Relaxed structures from a DFT study of Au on Si's site at the 30° Shockley partial in Si (Fd-3m)

They can include metastable forms and reference structures, such as a clean host or a free molecule. Learned potentials proposed many of the starting structures, and made any amorphous part.

The defect in the perfect supercell (AuSi575, net moment 3 μB), relaxed in r2SCAN:
576
Lattice="20.0042 -18.8602 0 20.0042 18.8602 0 0 0 15.3993" pbc="T T T"
Si 20.004 -16.503 0
Si 22.227 -15.717 0
Si 15.559 -13.359 0
Si 22.227 -13.359 0
Si 17.782 -12.573 0
Si 24.449 -12.574 0
Si 11.114 -10.216 0
Si 17.782 -10.216 0
Si 24.449 -10.216 0.001
Si 13.336 -9.43 0
Si 20.005 -9.43 0
Si 26.672 -9.43 0
Si 13.336 -7.073 0
Si 20.004 -7.073 0
Si 26.66 -7.073 0.006
Si 8.891 -6.286 0
Si 15.559 -6.287 0
Si 22.226 -6.286 0
Si 28.885 -6.287 0.004
Si 8.891 -3.929 0
Si 15.559 -3.929 0
Si 22.227 -3.929 0
Si 35.56 -3.93 0.001
Si 4.445 -3.143 0
Si 11.114 -3.143 0
Si 17.782 -3.144 0
Si 24.45 -3.143 0
Si 31.116 -3.133 0.004
Si 4.445 -0.786 0
Si 11.114 -0.786 0
Si 17.782 -0.786 0
Si 24.45 -0.786 0
Si 31.115 -0.774 0.005
Si 37.787 -0.786 0.001
Si 0.001 0 0.001
Si 6.668 0 0
Si 13.336 0 0
Si 20.005 0 0
Si 26.672 0 0
Si 33.341 0 0.001
Si 6.668 2.357 0
Si 13.336 2.358 0
Si 20.005 2.357 0
Si 26.672 2.358 0
Si 33.341 2.359 0
Si 8.891 3.143 0
Si 15.559 3.142 0
Si 22.227 3.143 0
Si 28.895 3.145 0
Si 35.564 3.144 0
Si 8.891 5.5 0
Si 15.559 5.5 0
Si 22.227 5.501 0
Si 28.895 5.502 0
Si 11.114 6.288 0
Si 17.782 6.286 0
Si 24.45 6.287 0
Si 31.118 6.287 0
Si 11.113 8.647 0
Si 17.783 8.643 0
Si 24.45 8.644 0
Si 13.34 9.421 0.006
Si 20.005 9.43 0
Si 26.673 9.431 0
Si 20.005 11.788 0
Si 26.673 11.788 0
Si 15.569 12.572 0.007
Si 22.228 12.573 0
Si 22.227 14.931 0
Si 17.78 15.716 0
Si 13.368 11.764 0.05
Si 18.893 -15.717 1.925
Si 18.893 -13.359 1.925
Si 25.561 -13.36 1.925
Si 14.448 -12.573 1.925
Si 21.115 -12.574 1.925
Si 14.448 -10.216 1.925
Si 21.115 -10.216 1.925
Si 27.783 -10.217 1.925
Si 10.002 -9.43 1.925
Si 16.67 -9.43 1.925
Si 23.337 -9.43 1.926
Si 10.003 -7.072 1.925
Si 16.67 -7.072 1.925
Si 23.332 -7.072 1.928
Si 30.008 -7.074 1.922
Si 12.225 -6.287 1.925
Si 18.892 -6.287 1.925
Si 25.552 -6.286 1.93
Si 32.23 -6.288 1.931
Si 5.557 -3.929 1.925
Si 12.225 -3.929 1.925
Si 18.893 -3.93 1.925
Si 25.561 -3.929 1.925
Si 32.231 -3.93 1.922
Si 7.779 -3.143 1.925
Si 14.448 -3.143 1.925
Si 21.116 -3.143 1.925
Si 27.785 -3.144 1.923
Si 34.452 -3.143 1.926
Si 1.112 -0.786 1.925
Si 7.78 -0.786 1.925
Si 14.448 -0.786 1.925
Si 21.116 -0.786 1.924
Si 27.784 -0.786 1.925
Si 34.452 -0.785 1.926
Si 3.335 0 1.925
Si 10.002 -0.001 1.925
Si 16.671 -0.001 1.924
Si 23.338 0 1.924
Si 30.003 0.008 1.93
Si 36.675 0 1.925
Si 3.334 2.358 1.925
Si 10.002 2.357 1.925
Si 16.671 2.357 1.925
Si 23.338 2.358 1.925
Si 30.005 2.364 1.927
Si 36.675 2.358 1.925
Si 5.557 3.143 1.925
Si 12.225 3.142 1.925
Si 18.893 3.143 1.925
Si 25.561 3.144 1.925
Si 32.229 3.144 1.926
Si 12.225 5.5 1.925
Si 18.893 5.5 1.925
Si 25.561 5.501 1.925
Si 32.229 5.502 1.925
Si 7.779 6.286 1.925
Si 14.45 6.277 1.929
Si 21.116 6.287 1.925
Si 27.784 6.288 1.925
Si 14.452 8.633 1.932
Si 21.116 8.644 1.925
Si 27.784 8.645 1.925
Si 10.002 9.429 1.925
Si 16.671 9.429 1.925
Si 23.339 9.43 1.925
Si 16.683 11.787 1.933
Si 23.339 11.788 1.925
Si 18.903 12.574 1.929
Si 25.562 12.574 1.925
Si 18.894 14.931 1.925
Si 21.116 15.717 1.925
Si 20.004 -16.503 3.85
Si 22.227 -15.717 3.85
Si 15.559 -13.359 3.85
Si 22.227 -13.359 3.85
Si 17.781 -12.573 3.85
Si 24.45 -12.573 3.85
Si 11.114 -10.215 3.85
Si 17.781 -10.216 3.85
Si 24.449 -10.216 3.85
Si 13.336 -9.43 3.85
Si 20.003 -9.43 3.85
Si 26.672 -9.43 3.85
Si 13.336 -7.072 3.85
Si 26.672 -7.073 3.85
Si 8.892 -6.287 3.85
Si 15.558 -6.286 3.849
Si 28.896 -6.288 3.848
Si 8.891 -3.929 3.85
Si 15.559 -3.929 3.85
Si 22.227 -3.929 3.85
Si 28.896 -3.93 3.848
Si 11.114 -3.144 3.85
Si 17.782 -3.144 3.849
Si 24.45 -3.143 3.85
Si 31.119 -3.144 3.847
Si 11.114 -0.786 3.85
Si 17.782 -0.787 3.849
Si 24.45 -0.785 3.85
Si 31.118 -0.786 3.849
Si 6.669 0 3.85
Si 13.336 -0.001 3.85
Si 20.004 0 3.849
Si 26.672 0 3.849
Si 33.34 0 3.85
Si 6.668 2.357 3.85
Si 13.336 2.357 3.85
Si 20.005 2.357 3.849
Si 26.672 2.358 3.85
Si 8.891 3.143 3.85
Si 22.227 3.143 3.849
Si 35.563 3.143 3.85
Si 8.891 5.501 3.85
Si 22.228 5.501 3.85
Si 11.114 6.286 3.85
Si 24.45 6.287 3.85
Si 31.118 6.288 3.85
Si 11.113 8.644 3.85
Si 24.451 8.645 3.85
Si 13.336 9.429 3.849
Si 26.673 9.431 3.85
Si 26.674 11.788 3.849
Si 15.559 12.574 3.85
Si 17.782 15.717 3.85
Si 20.001 -7.073 3.851
Si 22.222 -6.286 3.852
Si 35.564 -3.929 3.85
Si 4.446 -3.143 3.85
Si 4.446 -0.786 3.85
Si 37.786 -0.786 3.85
Si 0 0 3.85
Si 33.34 2.358 3.85
Si 15.56 3.139 3.851
Si 28.894 3.147 3.852
Si 15.562 5.495 3.853
Si 28.895 5.504 3.851
Si 17.782 6.286 3.85
Si 17.783 8.644 3.85
Si 20.006 9.43 3.85
Si 13.338 11.786 3.857
Si 20.011 11.787 3.854
Si 22.232 12.574 3.852
Si 22.228 14.931 3.85
Si 18.893 -15.717 5.775
Si 18.893 -13.359 5.775
Si 25.561 -13.359 5.775
Si 14.447 -12.573 5.775
Si 21.115 -12.574 5.775
Si 14.447 -10.216 5.775
Si 21.115 -10.216 5.775
Si 27.784 -10.216 5.774
Si 10.003 -9.429 5.775
Si 16.67 -9.43 5.775
Si 23.337 -9.43 5.775
Si 10.002 -7.072 5.775
Si 16.668 -7.073 5.775
Si 23.337 -7.073 5.774
Si 30.006 -7.072 5.775
Si 12.225 -6.287 5.775
Si 18.889 -6.286 5.775
Si 25.561 -6.287 5.774
Si 32.227 -6.286 5.775
Si 5.557 -3.929 5.775
Si 12.225 -3.929 5.775
Si 18.893 -3.929 5.775
Si 25.561 -3.929 5.774
Si 32.228 -3.929 5.775
Si 7.78 -3.143 5.775
Si 14.448 -3.144 5.775
Si 21.115 -3.143 5.774
Si 27.785 -3.144 5.774
Si 34.452 -3.144 5.775
Si 1.112 -0.786 5.775
Si 7.78 -0.786 5.775
Si 14.448 -0.786 5.775
Si 21.116 -0.786 5.774
Si 27.784 -0.786 5.774
Si 34.452 -0.786 5.775
Si 3.334 0 5.775
Si 10.003 0 5.775
Si 16.671 -0.003 5.775
Si 23.338 0.001 5.774
Si 30.006 0 5.774
Si 36.674 0 5.775
Si 3.334 2.358 5.775
Si 10.002 2.357 5.775
Si 16.672 2.353 5.775
Si 23.338 2.358 5.774
Si 30.006 2.358 5.774
Si 36.674 2.357 5.775
Si 5.557 3.143 5.775
Si 12.225 3.143 5.775
Si 18.894 3.142 5.775
Si 25.561 3.144 5.774
Si 32.229 3.144 5.775
Si 12.225 5.5 5.775
Si 18.894 5.5 5.775
Si 25.561 5.502 5.775
Si 32.229 5.501 5.775
Si 7.78 6.287 5.775
Si 14.448 6.285 5.775
Si 21.117 6.286 5.775
Si 27.783 6.29 5.775
Si 14.447 8.643 5.775
Si 21.117 8.644 5.775
Si 27.784 8.647 5.775
Si 10.002 9.43 5.774
Si 16.67 9.43 5.775
Si 23.34 9.43 5.775
Si 16.671 11.788 5.775
Si 23.343 11.788 5.775
Si 18.895 12.574 5.775
Si 25.565 12.574 5.775
Si 18.893 14.931 5.775
Si 21.116 15.717 5.775
Si 20.004 -16.503 7.7
Si 22.227 -15.717 7.7
Si 15.559 -13.359 7.7
Si 22.227 -13.359 7.7
Si 17.781 -12.574 7.699
Si 24.449 -12.574 7.7
Si 11.114 -10.215 7.7
Si 17.781 -10.216 7.699
Si 24.449 -10.216 7.699
Si 13.336 -9.43 7.7
Si 20.003 -9.43 7.699
Si 26.672 -9.43 7.699
Si 13.336 -7.072 7.7
Si 20.001 -7.073 7.698
Si 26.671 -7.072 7.7
Si 8.892 -6.286 7.7
Si 15.558 -6.286 7.7
Si 22.223 -6.286 7.697
Si 28.895 -6.287 7.701
Si 8.891 -3.929 7.7
Si 15.559 -3.929 7.7
Si 22.227 -3.929 7.699
Si 28.896 -3.93 7.7
Si 35.563 -3.929 7.7
Si 4.446 -3.143 7.7
Si 11.114 -3.144 7.7
Si 17.782 -3.144 7.7
Si 24.45 -3.143 7.699
Si 31.118 -3.143 7.701
Si 4.446 -0.786 7.7
Si 11.114 -0.786 7.7
Si 17.782 -0.787 7.7
Si 24.449 -0.785 7.699
Si 31.117 -0.785 7.699
Si 37.786 -0.786 7.7
Si 0 0 7.7
Si 6.669 0 7.7
Si 13.336 -0.001 7.7
Si 20.005 0 7.699
Si 26.672 0 7.698
Si 33.34 0 7.7
Si 6.668 2.357 7.7
Si 13.336 2.357 7.7
Si 20.005 2.357 7.7
Si 26.672 2.358 7.699
Si 33.34 2.358 7.699
Si 8.891 3.143 7.7
Si 15.56 3.138 7.698
Si 22.227 3.143 7.7
Si 28.894 3.147 7.697
Si 35.563 3.143 7.7
Si 8.891 5.501 7.7
Si 15.562 5.495 7.696
Si 22.228 5.501 7.7
Si 28.895 5.504 7.699
Si 11.114 6.286 7.7
Si 17.782 6.286 7.699
Si 24.45 6.287 7.7
Si 31.118 6.288 7.699
Si 11.113 8.644 7.699
Si 17.783 8.644 7.699
Si 24.451 8.644 7.7
Si 13.336 9.429 7.7
Si 20.005 9.43 7.7
Si 26.673 9.431 7.7
Si 13.338 11.786 7.693
Si 20.01 11.787 7.697
Si 26.674 11.788 7.701
Si 15.559 12.574 7.701
Si 22.232 12.574 7.699
Si 22.227 14.931 7.7
Si 17.782 15.717 7.7
Si 18.893 -15.717 9.624
Si 18.893 -13.359 9.624
Si 25.561 -13.36 9.624
Si 14.448 -12.573 9.624
Si 21.115 -12.574 9.624
Si 14.448 -10.215 9.624
Si 21.115 -10.216 9.624
Si 27.783 -10.217 9.624
Si 10.003 -9.43 9.625
Si 16.67 -9.43 9.624
Si 23.337 -9.43 9.624
Si 10.003 -7.072 9.625
Si 16.67 -7.072 9.624
Si 23.331 -7.073 9.622
Si 30.007 -7.074 9.626
Si 12.225 -6.287 9.625
Si 18.892 -6.287 9.624
Si 25.552 -6.286 9.619
Si 32.229 -6.287 9.619
Si 5.557 -3.929 9.625
Si 12.225 -3.929 9.625
Si 18.893 -3.93 9.624
Si 25.56 -3.929 9.624
Si 32.23 -3.929 9.626
Si 7.779 -3.143 9.625
Si 14.448 -3.143 9.625
Si 21.116 -3.143 9.624
Si 27.784 -3.143 9.625
Si 34.452 -3.143 9.624
Si 1.112 -0.786 9.624
Si 7.78 -0.786 9.625
Si 14.448 -0.786 9.625
Si 21.116 -0.786 9.624
Si 27.783 -0.785 9.623
Si 34.452 -0.785 9.624
Si 3.334 0 9.624
Si 10.002 -0.001 9.624
Si 16.671 -0.001 9.625
Si 23.338 0 9.624
Si 30.003 0.008 9.619
Si 36.675 0 9.625
Si 3.334 2.357 9.624
Si 10.002 2.357 9.624
Si 16.671 2.357 9.625
Si 23.339 2.358 9.624
Si 30.005 2.364 9.622
Si 36.675 2.358 9.624
Si 5.557 3.143 9.624
Si 12.225 3.143 9.625
Si 18.893 3.143 9.624
Si 25.561 3.144 9.624
Si 32.229 3.145 9.624
Si 12.225 5.5 9.624
Si 18.893 5.5 9.624
Si 25.561 5.501 9.624
Si 32.229 5.502 9.624
Si 7.779 6.286 9.624
Si 14.45 6.277 9.621
Si 21.116 6.287 9.624
Si 27.784 6.288 9.624
Si 14.452 8.633 9.617
Si 21.116 8.644 9.625
Si 27.784 8.645 9.625
Si 10.002 9.429 9.624
Si 16.671 9.43 9.625
Si 23.339 9.43 9.624
Si 16.682 11.787 9.618
Si 23.339 11.788 9.625
Si 18.902 12.574 9.622
Si 25.562 12.574 9.625
Si 18.893 14.931 9.625
Si 21.116 15.717 9.625
Si 20.004 -16.503 11.549
Si 22.227 -15.717 11.549
Si 15.559 -13.359 11.549
Si 22.227 -13.36 11.549
Si 17.782 -12.573 11.549
Si 24.449 -12.574 11.549
Si 11.114 -10.216 11.55
Si 17.782 -10.216 11.549
Si 24.449 -10.217 11.549
Si 13.336 -9.43 11.549
Si 20.005 -9.43 11.549
Si 26.672 -9.43 11.549
Si 13.336 -7.073 11.55
Si 20.003 -7.073 11.549
Si 26.659 -7.073 11.543
Si 8.891 -6.286 11.55
Si 15.559 -6.287 11.549
Si 22.226 -6.286 11.549
Si 28.884 -6.287 11.544
Si 8.891 -3.929 11.55
Si 15.559 -3.929 11.549
Si 22.227 -3.929 11.549
Si 35.56 -3.93 11.55
Si 4.445 -3.143 11.55
Si 11.114 -3.143 11.55
Si 17.782 -3.144 11.549
Si 24.449 -3.143 11.549
Si 31.115 -3.133 11.545
Si 4.445 -0.786 11.55
Si 11.114 -0.786 11.549
Si 17.782 -0.787 11.549
Si 24.45 -0.786 11.549
Si 31.114 -0.773 11.543
Si 37.786 -0.786 11.55
Si 0 0 11.549
Si 6.668 0 11.549
Si 13.336 0 11.55
Si 20.005 0 11.549
Si 26.672 0.001 11.549
Si 33.341 0 11.549
Si 6.668 2.357 11.549
Si 13.336 2.358 11.55
Si 20.005 2.357 11.549
Si 26.672 2.358 11.549
Si 33.341 2.359 11.549
Si 8.891 3.143 11.549
Si 15.559 3.142 11.55
Si 22.227 3.143 11.549
Si 28.895 3.145 11.549
Si 35.564 3.144 11.549
Si 8.89 5.5 11.549
Si 15.559 5.499 11.55
Si 22.227 5.501 11.549
Si 28.895 5.502 11.549
Si 11.113 6.288 11.549
Si 17.782 6.286 11.549
Si 24.45 6.287 11.549
Si 31.118 6.287 11.549
Si 11.113 8.646 11.549
Si 17.782 8.644 11.55
Si 24.45 8.644 11.549
Si 13.34 9.421 11.544
Si 20.005 9.43 11.549
Si 26.673 9.431 11.549
Si 13.366 11.765 11.501
Si 26.673 11.788 11.55
Si 15.567 12.572 11.544
Si 22.227 14.931 11.55
Si 28.896 -3.929 11.55
Si 20.005 11.788 11.55
Si 22.228 12.573 11.55
Si 17.779 15.716 11.55
Si 18.896 -15.713 13.474
Si 18.894 -13.357 13.474
Si 25.557 -13.365 13.474
Si 14.448 -12.574 13.474
Si 21.117 -12.572 13.474
Si 14.448 -10.216 13.474
Si 21.117 -10.215 13.474
Si 27.774 -10.226 13.474
Si 10.002 -9.43 13.474
Si 16.67 -9.43 13.474
Si 23.34 -9.429 13.474
Si 10.003 -7.072 13.474
Si 16.67 -7.073 13.474
Si 23.337 -7.072 13.474
Si 29.946 -7.093 13.473
Si 12.225 -6.287 13.474
Si 18.892 -6.287 13.474
Si 25.56 -6.286 13.474
Au 32.229 -6.286 13.476
Si 5.557 -3.929 13.475
Si 12.225 -3.929 13.474
Si 18.893 -3.929 13.474
Si 25.561 -3.928 13.474
Si 32.228 -3.865 13.474
Si 7.78 -3.143 13.475
Si 14.448 -3.144 13.474
Si 21.116 -3.143 13.474
Si 27.783 -3.142 13.473
Si 34.455 -3.134 13.475
Si 1.11 -0.787 13.475
Si 7.78 -0.786 13.474
Si 14.448 -0.786 13.474
Si 21.116 -0.786 13.474
Si 27.783 -0.785 13.474
Si 34.459 -0.774 13.475
Si 3.333 -0.002 13.475
Si 10.002 0 13.474
Si 16.671 -0.001 13.474
Si 23.339 0 13.474
Si 30.006 0.001 13.474
Si 36.681 0.007 13.475
Si 3.332 2.355 13.474
Si 10.002 2.358 13.475
Si 16.671 2.356 13.474
Si 23.338 2.358 13.474
Si 30.006 2.359 13.474
Si 36.678 2.363 13.474
Si 5.554 3.139 13.474
Si 12.225 3.144 13.474
Si 18.893 3.143 13.474
Si 25.561 3.144 13.474
Si 32.229 3.143 13.474
Si 12.225 5.502 13.474
Si 18.893 5.501 13.474
Si 25.561 5.501 13.474
Si 32.229 5.501 13.474
Si 7.775 6.278 13.475
Si 14.448 6.287 13.474
Si 21.116 6.287 13.474
Si 27.784 6.288 13.474
Si 14.449 8.645 13.475
Si 21.116 8.644 13.474
Si 27.784 8.645 13.474
Si 9.994 9.423 13.474
Si 16.671 9.429 13.475
Si 23.339 9.43 13.474
Si 16.669 11.786 13.475
Si 23.34 11.788 13.475
Si 18.892 12.572 13.475
Si 25.562 12.574 13.475
Si 18.891 14.93 13.475
Si 21.114 15.716 13.475
Si 28.896 -3.929 15.396
